Relaxed structures from a DFT study of GaMe adsorbed on hydroxylated α-Al2O3(0001), with 15.3 bridging OH per nm²

They can include metastable forms and reference structures, such as a clean host or a free molecule. Learned potentials proposed many of the starting structures, and made any amorphous part.

The free adsorbate (CGaH3), relaxed in r2SCAN+rVV10:
5
CGaH3
Ga -1.787 0.229 -0.44
C 0.158 -0.02 0.039
H 0.277 -0.322 1.085
H 0.626 -0.793 -0.581
H 0.726 0.905 -0.104

A slab (Al49CGaH24O84), relaxed in r2SCAN+rVV10 with the first 35 atoms held:
159
Lattice="12.5758 0 0 -6.2879 10.891 0 0 0 24" pbc="T T F"
Al 0.001 0 5
Al 8.085 1.556 5
Al 3.594 3.112 5
Al -0.897 4.668 5
Al 7.187 6.224 5
Al 2.696 7.78 5
Al -1.796 9.335 5
O 11.002 0.59 5.137
O 1.299 1.069 5.137
O 3.871 1.453 5.137
O 6.511 2.146 5.137
O 9.383 2.625 5.137
O -0.621 3.009 5.137
O 2.019 3.702 5.137
O 4.892 4.181 5.137
O 7.464 4.565 5.137
O -2.472 5.258 5.137
O 0.401 5.737 5.137
O 2.972 6.121 5.137
O 5.612 6.814 5.137
O -4.091 7.293 5.137
O -1.519 7.677 5.137
O 1.121 8.369 5.137
O 3.994 8.848 5.137
O 6.565 9.233 5.137
O -3.37 9.925 5.137
O -0.498 10.404 5.137
O 2.074 10.789 5.137
Al 5.391 1.038 6.002
Al 0.899 2.594 6.002
Al 8.984 4.149 6.002
Al 4.492 5.705 6.002
Al 0.001 7.261 6.002
Al -4.49 8.817 6.002
Al 3.594 10.373 6.002
Al 2.695 0.52 6.28
Al 10.78 2.075 6.28
Al 6.289 3.631 6.282
Al 1.798 5.187 6.281
Al -2.694 6.742 6.281
Al 5.39 8.298 6.282
Al 0.9 9.854 6.28
O 4.274 0.065 7.282
O 6.787 0.559 7.279
O 9.597 0.933 7.277
O -0.217 1.622 7.277
O 2.299 2.115 7.278
O 5.104 2.487 7.282
O 7.867 3.177 7.281
O 10.381 3.671 7.277
O 0.614 4.045 7.277
O 3.379 4.733 7.28
O 5.891 5.226 7.279
O 8.699 5.602 7.28
O -1.114 6.289 7.28
O 1.4 6.782 7.277
O 4.209 7.155 7.279
O 6.971 7.845 7.282
O -3.092 8.341 7.281
O -0.283 8.713 7.278
O 2.48 9.4 7.279
O 4.993 9.894 7.276
O -4.772 10.267 7.281
Al 0 0 8.148
Al -1.793 9.335 8.145
Al 8.087 1.554 8.152
Al 3.592 3.113 8.154
Al -0.898 4.666 8.151
Al 7.187 6.223 8.153
Al 2.698 7.777 8.151
Al 5.388 1.04 8.61
Al 0.895 2.597 8.609
Al 8.979 4.149 8.612
Al 4.491 5.704 8.614
Al 0.002 7.258 8.61
Al -4.494 8.82 8.615
Al 3.591 10.371 8.611
O 8.359 0.121 9.461
O 11.183 0.477 9.463
O 1.105 0.962 9.451
O 3.87 1.665 9.476
O 6.693 2.033 9.47
O 9.195 2.519 9.465
O -0.625 3.233 9.46
O 2.207 3.591 9.46
O 4.707 4.071 9.469
O 7.463 4.79 9.466
O -2.29 5.146 9.468
O 0.214 5.63 9.465
O 2.972 6.342 9.463
O 5.798 6.701 9.469
O 8.301 7.192 9.471
O -1.526 7.897 9.455
O 1.31 8.256 9.459
O 3.81 8.742 9.464
O 6.563 9.455 9.464
O -3.183 9.818 9.491
O -0.688 10.3 9.469
Al 2.672 0.526 10.382
Al 10.779 2.072 10.386
Al 6.291 3.629 10.393
Al 1.8 5.182 10.389
Al -2.695 6.737 10.386
Al 5.391 8.296 10.392
Al 0.91 9.849 10.384
Al 12.549 0.018 10.717
Al 8.063 1.575 10.725
Al 3.573 3.127 10.731
Al -0.92 4.686 10.723
Al 7.164 6.245 10.726
Al 2.675 7.797 10.722
Al -1.797 9.33 10.706
O -0.256 8.866 11.535
O 6.931 0.442 11.604
H 4.887 0.597 11.623
O 9.604 1.097 11.564
O -0.425 1.542 11.616
O 2.43 1.997 11.57
H 0.327 2.158 11.634
O 5.114 2.65 11.577
O 7.663 3.096 11.628
O -2.048 3.556 11.606
O 0.621 4.211 11.565
O 3.168 4.649 11.629
O 6.041 5.11 11.611
O 8.708 5.778 11.572
O -1.318 6.213 11.622
O 1.546 6.666 11.604
H -0.555 6.817 11.636
O 4.215 7.32 11.568
O 6.762 7.765 11.63
O -2.918 8.235 11.64
O 2.277 9.321 11.622
O 5.14 9.779 11.608
H 3.033 9.932 11.648
O -4.769 10.452 11.575
H 8.42 3.707 11.654
H 3.919 5.267 11.656
H 7.507 8.387 11.67
O -2.162 10.87 11.671
H 7.303 0.15 12.44
H -1.667 3.275 12.441
H 6.426 4.831 12.445
H 1.917 6.394 12.446
H -2.479 7.9 12.428
H 5.522 9.512 12.447
H 9.778 1.332 12.475
H 2.609 1.769 12.495
H 5.257 2.922 12.483
H 0.793 4.447 12.476
H 8.867 6.037 12.479
H 4.383 7.57 12.476
H -0.092 9.053 12.46
H -4.671 10.777 12.483
Ga -2.671 10.808 13.824
H -1.143 8.611 14.152
H -0.139 10.076 14.186
C -1.114 9.659 14.47
H -1.143 9.654 15.564

A slab (Al49CGaH24O84), relaxed in r2SCAN+rVV10 with the first 35 atoms held:
159
Lattice="12.5758 0 0 -6.2879 10.891 0 0 0 24" pbc="T T F"
Al 0.001 0 5
Al 8.085 1.556 5
Al 3.594 3.112 5
Al -0.897 4.668 5
Al 7.187 6.224 5
Al 2.696 7.78 5
Al -1.796 9.335 5
O 11.002 0.59 5.137
O 1.299 1.069 5.137
O 3.871 1.453 5.137
O 6.511 2.146 5.137
O 9.383 2.625 5.137
O -0.621 3.009 5.137
O 2.019 3.702 5.137
O 4.892 4.181 5.137
O 7.464 4.565 5.137
O -2.472 5.258 5.137
O 0.401 5.737 5.137
O 2.972 6.121 5.137
O 5.612 6.814 5.137
O -4.091 7.293 5.137
O -1.519 7.677 5.137
O 1.121 8.369 5.137
O 3.994 8.848 5.137
O 6.565 9.233 5.137
O -3.37 9.925 5.137
O -0.498 10.404 5.137
O 2.074 10.789 5.137
Al 5.391 1.038 6.002
Al 0.899 2.594 6.002
Al 8.984 4.149 6.002
Al 4.492 5.705 6.002
Al 0.001 7.261 6.002
Al -4.49 8.817 6.002
Al 3.594 10.373 6.002
Al 2.696 0.519 6.28
Al 10.78 2.074 6.281
Al 6.289 3.631 6.281
Al 1.799 5.187 6.28
Al -2.695 6.743 6.28
Al 5.39 8.299 6.28
Al 0.899 9.854 6.282
O 4.277 0.066 7.28
O 6.789 0.558 7.279
O 9.597 0.934 7.28
O -0.216 1.622 7.28
O 2.298 2.114 7.276
O 5.108 2.488 7.278
O 7.87 3.177 7.282
O 10.382 3.674 7.281
O 0.616 4.046 7.278
O 3.378 4.732 7.279
O 5.891 5.226 7.276
O 8.702 5.599 7.281
O -1.116 6.288 7.282
O 1.397 6.782 7.279
O 4.207 7.156 7.277
O 6.969 7.845 7.277
O -3.09 8.338 7.278
O -0.285 8.71 7.282
O 2.478 9.401 7.281
O 4.991 9.895 7.278
O -4.775 10.268 7.277
Al -0.895 4.667 8.144
Al 7.186 6.223 8.148
Al 8.085 1.555 8.153
Al 3.597 3.109 8.151
Al 2.697 7.778 8.152
Al -1.797 9.336 8.154
Al -6.287 10.889 8.151
Al 5.389 1.036 8.614
Al 0.9 2.591 8.61
Al 8.98 4.152 8.615
Al 4.489 5.704 8.611
Al -0.002 7.263 8.61
Al -4.495 8.821 8.609
Al 3.59 10.373 8.612
O 8.362 0.123 9.466
O 11.184 0.478 9.468
O 1.112 0.963 9.465
O 3.87 1.674 9.463
O 6.696 2.033 9.469
O 9.2 2.525 9.471
O -0.627 3.229 9.455
O 2.208 3.588 9.459
O 4.708 4.074 9.465
O 7.461 4.787 9.464
O -2.285 5.15 9.491
O 0.211 5.633 9.469
O 2.97 6.344 9.461
O 5.794 6.7 9.463
O 8.291 7.185 9.451
O -1.52 7.888 9.476
O 1.303 8.257 9.47
O 3.806 8.742 9.465
O 6.562 9.457 9.46
O -3.183 9.814 9.46
O -0.683 10.294 9.469
Al 2.698 0.515 10.389
Al 10.779 2.07 10.386
Al 6.289 3.628 10.392
Al 1.808 5.182 10.384
Al -2.717 6.75 10.382
Al 5.39 8.296 10.387
Al 0.902 9.853 10.393
Al 12.554 0.018 10.723
Al 8.063 1.578 10.726
Al 3.574 3.129 10.722
Al -0.899 4.663 10.706
Al 7.159 6.241 10.717
Al 2.674 7.799 10.725
Al -1.817 9.351 10.731
O 0.642 4.199 11.536
O 6.939 0.442 11.611
O 9.607 1.111 11.572
O -0.419 1.545 11.622
O 2.444 1.999 11.603
H 0.343 2.15 11.636
O 5.113 2.653 11.568
O 7.66 3.098 11.63
O -2.019 3.567 11.64
O 3.175 4.654 11.622
O 6.038 5.112 11.608
H 3.931 5.265 11.648
O 8.706 5.784 11.575
O 1.541 6.666 11.604
H -0.502 6.819 11.623
O 4.214 7.321 11.564
O 6.761 7.765 11.616
O -2.96 8.221 11.57
H 7.514 8.381 11.633
O -0.276 8.873 11.577
O 2.274 9.32 11.628
O 5.138 9.78 11.606
O -4.769 10.434 11.565
O -2.221 10.872 11.629
H 4.817 0.599 11.657
H 8.405 3.72 11.67
O -1.264 6.202 11.671
H 3.03 9.93 11.654
H 7.324 0.164 12.445
H 2.815 1.727 12.446
H -1.58 3.233 12.428
H 6.42 4.845 12.447
H 1.913 6.374 12.439
H 5.519 9.498 12.441
H 9.766 1.37 12.479
H 5.28 2.904 12.476
H 0.806 4.387 12.46
H 8.806 6.107 12.484
H 4.389 7.555 12.475
H -2.782 7.992 12.495
H -0.133 9.146 12.483
H -4.596 10.669 12.476
Ga -1.771 6.14 13.824
H -0.239 3.947 14.164
H 0.765 5.414 14.177
C -0.208 5 14.471
H -0.23 5.005 15.565

A slab (Al49CGaH24O84), relaxed in r2SCAN+rVV10 with the first 35 atoms held:
159
Lattice="12.5758 0 0 -6.2879 10.891 0 0 0 24" pbc="T T F"
Al 0.001 0 5
Al 8.085 1.556 5
Al 3.594 3.112 5
Al -0.897 4.668 5
Al 7.187 6.224 5
Al 2.696 7.78 5
Al -1.796 9.335 5
O 11.002 0.59 5.137
O 1.299 1.069 5.137
O 3.871 1.453 5.137
O 6.511 2.146 5.137
O 9.383 2.625 5.137
O -0.621 3.009 5.137
O 2.019 3.702 5.137
O 4.892 4.181 5.137
O 7.464 4.565 5.137
O -2.472 5.258 5.137
O 0.401 5.737 5.137
O 2.972 6.121 5.137
O 5.612 6.814 5.137
O -4.091 7.293 5.137
O -1.519 7.677 5.137
O 1.121 8.369 5.137
O 3.994 8.848 5.137
O 6.565 9.233 5.137
O -3.37 9.925 5.137
O -0.498 10.404 5.137
O 2.074 10.789 5.137
Al 5.391 1.038 6.002
Al 0.899 2.594 6.002
Al 8.984 4.149 6.002
Al 4.492 5.705 6.002
Al 0.001 7.261 6.002
Al -4.49 8.817 6.002
Al 3.594 10.373 6.002
Al 2.696 0.518 6.281
Al 10.78 2.075 6.282
Al 6.29 3.631 6.281
Al 1.796 5.188 6.28
Al -2.695 6.743 6.281
Al 5.391 8.299 6.282
Al 0.899 9.854 6.28
O 4.276 0.066 7.28
O 6.789 0.559 7.277
O 9.599 0.932 7.279
O -0.215 1.622 7.282
O 2.297 2.118 7.28
O 5.107 2.49 7.277
O 7.869 3.177 7.28
O 10.383 3.67 7.277
O 0.616 4.044 7.281
O 3.376 4.732 7.281
O 5.889 5.226 7.279
O 8.699 5.6 7.279
O -1.115 6.289 7.278
O 1.4 6.782 7.278
O 4.207 7.155 7.28
O 6.97 7.844 7.281
O -3.093 8.338 7.278
O -0.284 8.712 7.278
O 2.48 9.401 7.279
O 4.993 9.894 7.279
O -4.775 10.269 7.279
Al 3.597 3.111 8.141
Al -0.9 4.667 8.149
Al 8.087 1.554 8.153
Al 7.189 6.221 8.155
Al 2.695 7.78 8.15
Al -1.796 9.334 8.151
Al -6.286 10.89 8.153
Al 5.391 1.035 8.611
Al 0.896 2.595 8.614
Al 8.978 4.148 8.614
Al 4.492 5.707 8.609
Al -0.004 7.266 8.609
Al -4.494 8.816 8.613
Al 3.592 10.373 8.613
O 8.361 0.119 9.463
O 11.188 0.477 9.469
O 1.114 0.968 9.469
O 3.863 1.674 9.453
O 6.695 2.034 9.465
O 9.199 2.518 9.465
O -0.62 3.232 9.467
O 2.204 3.597 9.484
O 4.701 4.077 9.469
O 7.459 4.787 9.466
O -2.29 5.144 9.466
O 0.207 5.631 9.455
O 2.973 6.335 9.47
O 5.795 6.701 9.47
O 8.298 7.186 9.467
O -1.522 7.899 9.462
O 1.308 8.259 9.459
O 3.81 8.74 9.467
O 6.565 9.457 9.466
O -3.188 9.812 9.467
O -0.684 10.297 9.464
Al 2.695 0.513 10.388
Al 10.781 2.072 10.392
Al 6.295 3.625 10.4
Al 1.775 5.196 10.375
Al -2.694 6.74 10.39
Al 5.395 8.296 10.391
Al 0.901 9.851 10.39
Al 12.554 0.02 10.726
Al 8.064 1.575 10.724
Al 3.587 3.11 10.697
Al -0.922 4.684 10.72
Al 7.165 6.24 10.728
Al 2.677 7.801 10.721
Al -1.818 9.354 10.723
O 6.934 0.443 11.601
H 4.824 0.601 11.648
O 9.605 1.097 11.568
O -0.424 1.541 11.631
O 2.463 2.012 11.626
O 5.118 2.651 11.552
O 7.667 3.097 11.624
O -2.043 3.555 11.611
O 0.628 4.228 11.582
O 6.028 5.112 11.605
H 3.964 5.284 11.606
O 8.707 5.765 11.567
O -1.318 6.208 11.623
O 1.538 6.668 11.568
H -0.57 6.83 11.636
O 4.213 7.316 11.574
O 6.764 7.763 11.628
O -2.946 8.223 11.606
O -0.277 8.877 11.566
O 2.271 9.316 11.629
O 5.142 9.775 11.611
O -4.767 10.444 11.572
O -2.219 10.879 11.619
H 0.327 2.156 11.667
H 8.418 3.713 11.652
O 3.209 4.66 11.66
H 7.52 8.374 11.654
H 3.019 9.937 11.658
H 2.891 1.711 12.435
H -1.66 3.278 12.446
H -2.57 7.947 12.445
H 5.532 9.498 12.443
H 7.292 0.18 12.451
H 9.77 1.346 12.477
H 5.2 2.868 12.487
H 0.733 4.567 12.475
H 6.359 4.826 12.46
H 8.876 5.997 12.479
H 1.789 6.442 12.468
H 4.368 7.592 12.478
H -0.108 9.118 12.476
H -4.599 10.704 12.478
Ga 3.192 4.168 13.839
H 0.74 5.64 14.048
C 1.753 5.535 14.456
H 2.201 6.54 14.452
H 1.623 5.277 15.513

A slab (Al49CGaH24O84), relaxed in r2SCAN+rVV10 with the first 35 atoms held:
159
Lattice="12.5758 0 0 -6.2879 10.891 0 0 0 24" pbc="T T F"
Al 0.001 0 5
Al 8.085 1.556 5
Al 3.594 3.112 5
Al -0.897 4.668 5
Al 7.187 6.224 5
Al 2.696 7.78 5
Al -1.796 9.335 5
O 11.002 0.59 5.137
O 1.299 1.069 5.137
O 3.871 1.453 5.137
O 6.511 2.146 5.137
O 9.383 2.625 5.137
O -0.621 3.009 5.137
O 2.019 3.702 5.137
O 4.892 4.181 5.137
O 7.464 4.565 5.137
O -2.472 5.258 5.137
O 0.401 5.737 5.137
O 2.972 6.121 5.137
O 5.612 6.814 5.137
O -4.091 7.293 5.137
O -1.519 7.677 5.137
O 1.121 8.369 5.137
O 3.994 8.848 5.137
O 6.565 9.233 5.137
O -3.37 9.925 5.137
O -0.498 10.404 5.137
O 2.074 10.789 5.137
Al 5.391 1.038 6.002
Al 0.899 2.594 6.002
Al 8.984 4.149 6.002
Al 4.492 5.705 6.002
Al 0.001 7.261 6.002
Al -4.49 8.817 6.002
Al 3.594 10.373 6.002
Al 2.695 0.52 6.28
Al 10.78 2.075 6.28
Al 6.289 3.631 6.282
Al 1.798 5.187 6.281
Al -2.694 6.742 6.281
Al 5.39 8.298 6.282
Al 0.9 9.854 6.28
O 4.274 0.066 7.282
O 6.787 0.559 7.278
O 9.597 0.933 7.276
O -0.217 1.622 7.276
O 2.299 2.115 7.278
O 5.104 2.488 7.282
O 7.868 3.177 7.28
O 10.381 3.671 7.277
O 0.615 4.045 7.277
O 3.379 4.733 7.28
O 5.891 5.226 7.279
O 8.699 5.602 7.279
O -1.114 6.289 7.28
O 1.399 6.782 7.277
O 4.209 7.156 7.279
O 6.972 7.844 7.28
O -3.092 8.341 7.281
O -0.283 8.713 7.278
O 2.479 9.399 7.279
O 4.992 9.894 7.276
O -4.772 10.267 7.281
Al 12.575 -0.001 8.149
Al -1.792 9.335 8.144
Al 8.087 1.554 8.15
Al 3.592 3.113 8.154
Al -0.898 4.665 8.15
Al 7.187 6.223 8.152
Al 2.698 7.777 8.151
Al 5.388 1.04 8.61
Al 0.894 2.596 8.609
Al 8.979 4.149 8.611
Al 4.491 5.704 8.613
Al 0.002 7.258 8.609
Al -4.494 8.82 8.614
Al 3.591 10.372 8.611
O 1.105 0.961 9.45
O 8.359 0.12 9.457
O 11.184 0.476 9.463
O 3.87 1.666 9.478
O 6.693 2.035 9.466
O 9.196 2.518 9.464
O -0.624 3.233 9.461
O 2.207 3.592 9.459
O 4.707 4.072 9.469
O 7.464 4.79 9.465
O -2.29 5.145 9.467
O 0.214 5.63 9.464
O 2.972 6.342 9.463
O 5.798 6.701 9.468
O 8.302 7.193 9.469
O -1.523 7.897 9.459
O 1.307 8.255 9.462
O 3.809 8.742 9.464
O 6.561 9.454 9.46
O -3.18 9.817 9.486
O -0.688 10.299 9.468
Al 2.672 0.525 10.379
Al 10.779 2.07 10.386
Al 6.293 3.629 10.391
Al 1.799 5.182 10.388
Al -2.696 6.736 10.384
Al 5.391 8.297 10.391
Al 0.909 9.85 10.384
Al 12.554 0.017 10.722
Al 8.064 1.574 10.721
Al 3.574 3.13 10.731
Al -0.921 4.684 10.722
Al 7.164 6.246 10.724
Al 2.675 7.798 10.723
Al -1.802 9.332 10.705
O 6.923 0.444 11.583
H 4.91 0.588 11.608
O 9.602 1.095 11.562
O -0.426 1.543 11.615
O 2.421 2.001 11.559
H 0.324 2.162 11.629
O 5.113 2.654 11.58
O 7.663 3.094 11.627
O -2.05 3.555 11.604
O 0.619 4.212 11.567
O 3.168 4.649 11.63
O 6.042 5.11 11.61
O 8.708 5.779 11.571
O -1.318 6.212 11.622
O 1.546 6.666 11.604
H -0.556 6.816 11.638
O 4.215 7.321 11.568
O 6.762 7.765 11.627
O -2.917 8.233 11.641
O -0.266 8.87 11.553
O 2.272 9.32 11.621
O 5.143 9.779 11.609
O -4.759 10.444 11.556
H 8.421 3.703 11.653
H 3.918 5.268 11.657
H 7.507 8.388 11.665
H 3.021 9.938 11.653
O -2.154 10.881 11.671
H -1.673 3.273 12.441
H 6.431 4.833 12.443
H 1.923 6.393 12.443
H -2.473 7.881 12.419
H 5.523 9.513 12.45
H 7.239 0.181 12.452
H 9.773 1.32 12.476
H 2.532 1.782 12.493
H 5.265 2.937 12.481
H 0.783 4.464 12.475
H 8.863 6.039 12.478
H 4.383 7.575 12.475
H -0.105 9.128 12.461
H -4.604 10.667 12.488
Ga -2.61 10.888 13.824
H 6.153 0.676 14.194
H -0.108 9.794 14.203
C -0.696 10.673 14.494
H -0.731 10.667 15.588
